Relaxed structures: Pm-3n V3Sn(100) on P4/mbm Nb3Si2(100)

2 cells of V3Sn(100) on 2 of Nb3Si2(100), with [01-1] along [010]; the film is strained by +0.4% and −3.6% in the plane and +1.7% along its normal. The learned potential PET-MAD placed the film on the substrate, for up to three pairs of terminations. DFT then relaxed up to 6 Å on each side of the interface, with the rest of the substrate held and the rest of the film rigid, and the same atoms of each slab alone.

The interface (24 Nb, 16 Si, 10 Sn and 30 V atoms), relaxed in r2SCAN+rVV10:
80
Lattice="0 6.7197 0 -6.9948 0 0 0 0 38.4" pbc="T T F"
Si -6.993 2.486 6.761
Si -3.495 2.486 6.761
Nb -5.245 4.305 7.315
Nb -1.747 4.305 7.315
Nb -5.246 1.18 8.208
Nb -1.749 1.18 8.208
Si -6.993 5.9 8.329
Si -3.496 5.9 8.329
Nb -6.993 3.363 9.319
Nb -3.496 3.363 9.319
Si -3.499 0.83 10.132
Si -0.001 0.83 10.132
Nb -5.246 5.587 10.486
Nb -1.749 5.587 10.486
Nb -5.247 2.194 11.516
Nb -1.749 2.194 11.516
Si -3.497 4.215 11.795
Si 0 4.215 11.795
Nb -3.497 0 12.65
Nb 0 0 12.65
Si -3.497 2.505 13.505
Si 0 2.505 13.505
Nb -5.246 4.514 13.804
Nb -1.749 4.514 13.804
Nb -5.241 1.159 14.868
Nb -1.759 1.158 14.851
Si -3.498 5.864 15.169
Si -0.008 5.862 15.161
Nb -3.515 3.343 16.026
Nb 0 3.358 16.024
Si -6.978 0.845 16.866
Si -3.519 0.811 16.938
Nb -5.261 5.503 17.117
Nb -1.756 5.547 17.155
Nb -1.745 2.26 18.144
Nb -5.252 2.207 18.292
Si -0.025 4.135 18.59
Si -3.522 4.174 18.571
Nb -6.975 6.714 19.321
Nb -3.578 0.043 19.538
V -5.305 4.861 20.123
V -1.764 4.681 20.196
V -2.985 2.528 20.456
V -0.48 2.758 20.74
V -5.57 0.496 21.484
Sn -1.466 0.308 21.62
Sn -5.16 3.062 21.91
V -3.627 5.27 22.063
V -6.776 5.092 22.457
V -3.42 1.459 22.884
Sn -1.633 3.356 23.798
V -2.431 5.943 24.121
Sn -5.13 6.555 24.133
V -0.721 0.747 24.222
V -6.065 2.42 24.268
V -4.247 4.019 24.273
V -3.345 1.621 25.34
V -6.907 4.895 25.316
V -6.011 0.684 26.622
V -0.753 2.46 26.621
Sn -5.13 3.253 26.624
V -2.514 4.044 26.622
V -4.25 5.82 26.621
Sn -1.633 6.613 26.624
V -3.389 1.567 27.892
V -6.887 4.926 27.892
Sn -1.638 3.243 29.029
Sn -5.135 6.603 29.029
V -0.769 0.664 29.17
V -6.001 2.472 29.163
V -4.266 4.024 29.17
V -2.504 5.832 29.163
V -3.39 1.569 30.398
V -6.887 4.929 30.398
V -5.829 0.547 31.521
V -0.951 2.587 31.523
V -2.331 3.907 31.521
V -4.449 5.947 31.523
Sn -5.14 3.249 31.775
Sn -1.643 6.609 31.775

The strained slab of Pm-3n V3Sn(100) alone (10 Sn and 30 V atoms), relaxed in r2SCAN+rVV10:
40
Lattice="0 6.7197 0 -6.9948 0 0 0 0 25.6" pbc="T T F"
V -2.693 2.359 7.156
V -0.724 4.208 7.155
Sn -5.206 3.284 7.945
Sn -1.708 6.644 7.948
V -5.921 0.583 8.311
V -4.49 5.985 8.309
V -0.746 2.376 8.513
V -2.671 4.192 8.514
V -3.445 1.61 9.407
V -6.966 4.958 9.406
V -0.859 0.696 10.714
V -6.059 2.526 10.706
V -4.349 4.04 10.704
V -2.554 5.871 10.716
Sn -1.707 3.283 10.832
Sn -5.204 6.643 10.833
V -3.44 1.61 12.003
V -6.969 4.956 12.002
V -6.082 0.717 13.25
V -0.824 2.493 13.249
V -2.584 4.077 13.25
V -4.321 5.853 13.249
Sn -5.201 3.287 13.252
Sn -1.703 6.646 13.252
V -3.46 1.6 14.52
V -6.957 4.96 14.52
Sn -1.708 3.277 15.657
Sn -5.206 6.637 15.657
V -0.84 0.697 15.798
V -6.072 2.506 15.79
V -4.337 4.057 15.798
V -2.575 5.866 15.79
V -3.46 1.603 17.025
V -6.958 4.963 17.025
V -5.899 0.581 18.149
V -2.402 3.94 18.149
V -1.022 2.621 18.151
V -4.519 5.981 18.151
Sn -5.211 3.282 18.402
Sn -1.714 6.642 18.402

The interface (24 Nb, 16 Si, 10 Sn and 30 V atoms), relaxed in r2SCAN+rVV10:
80
Lattice="0 6.7197 0 -6.9948 0 0 0 0 38.4" pbc="T T F"
Nb -3.498 6.678 6.898
Nb -0.001 6.678 6.898
Si -6.994 2.564 7.334
Si -3.496 2.564 7.334
Nb -5.245 4.481 7.99
Nb -1.747 4.481 7.99
Nb -5.245 1.118 8.77
Nb -1.748 1.118 8.77
Si -6.994 5.838 9.249
Si -3.496 5.838 9.249
Nb -3.499 3.339 9.994
Nb -0.002 3.339 9.994
Si -3.497 0.865 10.859
Si 0 0.865 10.859
Nb -5.246 5.6 11.213
Nb -1.748 5.6 11.213
Nb -5.246 2.206 12.211
Nb -1.749 2.206 12.211
Si -3.497 4.215 12.51
Si 0 4.215 12.51
Nb -3.497 0 13.365
Nb 0 0 13.365
Si -6.991 2.509 14.218
Si -3.493 2.517 14.238
Nb -5.246 4.524 14.507
Nb -1.742 4.528 14.507
Nb -5.244 1.142 15.558
Nb -1.732 1.15 15.571
Si -6.992 5.867 15.876
Si -3.483 5.857 15.872
Nb -0.006 3.318 16.705
Nb -3.478 3.358 16.78
Si -3.495 0.827 17.584
Si -6.982 0.79 17.673
Nb -5.223 5.484 17.791
Nb -1.734 5.528 17.813
Nb -5.223 2.234 18.881
Nb -1.772 2.157 18.992
Si -0.066 4.015 19.195
Si -3.393 4.301 19.36
V -3.489 0.131 19.942
V -5.484 5.154 20.489
Sn -0.785 6.667 21.057
V -1.491 4.043 21.277
V -6.855 2.529 21.38
Sn -4.152 2.972 21.517
V -5.222 0.596 21.678
V -3.315 5.535 21.843
V -2.377 1.399 22.658
V -5.969 4.879 22.758
V -6.903 0.664 23.876
Sn -0.788 3.243 23.918
V -1.604 5.864 23.889
V -5.18 2.434 24.02
V -3.39 4.028 23.973
Sn -4.252 6.62 24.07
V -2.502 1.593 25.185
V -6.023 4.907 25.207
V -5.128 0.689 26.458
V -6.865 2.465 26.457
Sn -4.247 3.258 26.46
V -1.631 4.048 26.458
V -3.368 5.824 26.457
Sn -0.75 6.618 26.46
V -2.507 1.571 27.728
V -6.004 4.931 27.728
Sn -0.755 3.248 28.865
Sn -4.252 6.608 28.865
V -6.881 0.668 29.006
V -5.119 2.477 28.998
V -3.384 4.028 29.006
V -1.621 5.837 28.998
V -2.507 1.574 30.233
V -6.005 4.934 30.233
V -4.946 0.552 31.357
V -0.069 2.592 31.359
V -1.449 3.912 31.357
V -3.566 5.952 31.359
Sn -4.258 3.253 31.61
Sn -0.76 6.613 31.61

The interface (24 Nb, 16 Si, 10 Sn and 30 V atoms), relaxed in r2SCAN+rVV10:
80
Lattice="0 6.7197 0 -6.9948 0 0 0 0 38.4" pbc="T T F"
Nb -5.247 1.27 7.003
Nb -1.749 1.27 7.003
Si -3.499 5.93 7.043
Si -0.002 5.93 7.043
Nb -3.499 3.372 7.904
Nb -0.002 3.372 7.904
Si -3.499 0.862 8.806
Si -0.001 0.862 8.806
Nb -5.246 5.603 9.134
Nb -1.749 5.603 9.134
Nb -5.247 2.197 10.151
Nb -1.749 2.197 10.151
Si -3.498 4.182 10.408
Si -0.001 4.182 10.408
Nb -3.499 6.71 11.284
Nb -0.002 6.71 11.284
Si -3.497 2.505 12.125
Si 0 2.505 12.125
Nb -5.246 4.514 12.424
Nb -1.749 4.514 12.424
Nb -5.246 1.154 13.476
Nb -1.749 1.154 13.476
Si -3.497 5.865 13.775
Si 0 5.865 13.775
Nb -6.988 3.34 14.644
Nb -3.503 3.331 14.636
Si -6.977 0.827 15.503
Si -3.497 0.806 15.532
Nb -5.235 5.53 15.735
Nb -1.737 5.529 15.763
Nb -5.221 2.213 16.806
Nb -1.738 2.187 16.799
Si -3.488 4.201 17.119
Si -6.974 4.185 17.152
Nb -6.904 0.052 17.999
Nb -3.475 0.013 18.1
Si -3.357 2.549 18.985
Nb -1.749 4.523 18.954
Nb -5.207 4.562 18.979
Si -0.224 2.423 19.071
V -5.18 1.248 19.929
V -0.273 5.811 20.407
Sn -2.69 0.142 21.102
V -3.459 4.123 21.21
V -1.771 2.819 21.392
Sn -6.094 3.515 21.487
V -0.132 1.074 21.566
V -5.204 6.017 21.555
V -4.332 1.791 22.586
V -0.92 5.211 22.64
V -1.803 0.94 23.77
V -3.499 6.121 23.813
Sn -6.142 0.178 23.926
V -0.036 2.73 23.924
Sn -2.66 3.531 23.884
V -5.255 4.338 23.932
V -4.38 1.845 25.098
V -0.88 5.196 25.12
Sn -2.629 0.166 26.368
V -0.013 0.956 26.366
V -1.75 2.732 26.366
Sn -6.127 3.526 26.368
V -3.51 4.316 26.366
V -5.247 6.092 26.366
V -4.386 1.839 27.636
V -0.888 5.199 27.636
Sn -6.132 0.156 28.773
Sn -2.634 3.516 28.773
V -1.766 0.936 28.915
V -0.003 2.745 28.907
V -5.263 4.296 28.915
V -3.501 6.105 28.907
V -4.386 1.842 30.142
V -0.889 5.202 30.142
V -6.825 0.82 31.265
V -1.948 2.86 31.268
V -3.328 4.18 31.265
V -5.445 6.22 31.268
Sn -2.64 0.162 31.519
Sn -6.137 3.521 31.519
